Relaxed surfaces of AlInSe3 (Cc)

Miller indices refer to the conventional cell with roughly a = 12.2 Å, b = 7.0 Å, c = 7.7 Å, beta = 121.0°. A slab's termination, or an adsorbate's site, needn't be the most stable one. Unless it was free, the lattice is the bulk crystal's, which may come from another functional.

A (110) slab (6 Al, 6 In and 18 Se atoms), relaxed in r2SCAN with the first 12 atoms held:
30
Lattice="6.9905 0 0 -3.477 6.8007 0 0 0 30.6748" pbc="T T F"
Se 5.088 3.267 11.972
Se 0.191 6.526 12.936
Se 1.285 2.796 14.011
In 3.766 3.228 14.275
Se -2.898 5.804 14.907
In 1.553 6.386 15.066
Al 0.348 2.833 16.138
Se 5.066 2.012 16.184
Se 0.312 5.115 17.039
Al -1.993 5.925 17.145
Se 1.632 1.5 17.738
Se 3.725 4.759 18.703
Se 0.526 2.529 7.265
Se -2.358 5.153 8.368
In 0.188 4.578 8.785
Se 4.12 0.52 9.099
In 1.507 1.117 9.155
Al 3.692 4.711 10.503
Se 1.629 3.604 10.73
Al 4.957 0.868 11.324
Se 0.266 0.168 11.425
In 0.252 0.625 19.817
Se 4.737 1.255 19.858
Se 0.679 3.529 20.635
In -1.854 3.994 20.78
Se -1.909 6.582 21.901
Al 3.774 0.736 21.977
Al 1.817 4.315 22.461
Se 3.77 3.056 22.961
Se 1.495 6.269 23.598

A (100) slab (6 Al, 6 In and 18 Se atoms), relaxed in r2SCAN with the first 12 atoms held:
30
Lattice="6.9512 0 0 0 7.638 0 0 0 29.8302" pbc="T T F"
Se 2.706 1.151 12.333
Se 4.245 4.97 12.333
Se 6.304 1.914 13.787
Se 0.647 5.733 13.787
Al 4.082 1.455 14.297
Al 2.869 5.274 14.297
Se 3.054 3.226 15.635
Se 3.897 7.045 15.635
In 0.477 2.659 15.93
In 6.474 6.478 15.93
Se 0.769 0.514 17.497
Se 6.182 4.333 17.497
Se 0.129 0.019 7.305
Se 4.057 1.812 8.83
Se 3.1 5.748 8.872
Al 6.43 1.504 9.046
Al 0.723 6.163 9.04
Se 0.342 3.697 9.846
In 2.959 3.514 10.485
In 4.103 7.31 10.685
Se 6.755 7.526 10.877
Se 3.989 0.955 18.858
Al 6.33 0.825 19.385
Al 0.405 4.628 19.534
Se 2.861 4.679 19.61
In 2.798 2.298 20.836
In 3.894 6.758 20.801
Se 0.095 2.604 20.853
Se 6.567 6.492 20.867
Se 3.225 0.643 22.734
